Relaxed structures from a DFT study of a free-standing 0.49 nm diameter [111] nanowire of Nb (Im-3m); 3 atoms per repeat

They can include metastable forms, forms that only their symmetry keeps from distorting, and reference structures, such as a clean host or a free molecule. Many lattices were held, and may come from another functional.

A wire (3 Nb atoms), relaxed in PBEsol:
3
Lattice="2.8751 0 0 0 14.1 0 0 -7.05 12.211" pbc="T F F"
Nb 0 3.525 4.764
Nb 0.958 2.363 6.776
Nb 1.917 4.687 6.776

A wire (3 Nb atoms, spin-polarized), relaxed in r2SCAN:
3
Lattice="2.8751 0 0 0 14.1 0 0 -7.05 12.211" pbc="T F F"
Nb 0 3.525 4.749
Nb 0.958 2.35 6.784
Nb 1.917 4.7 6.784
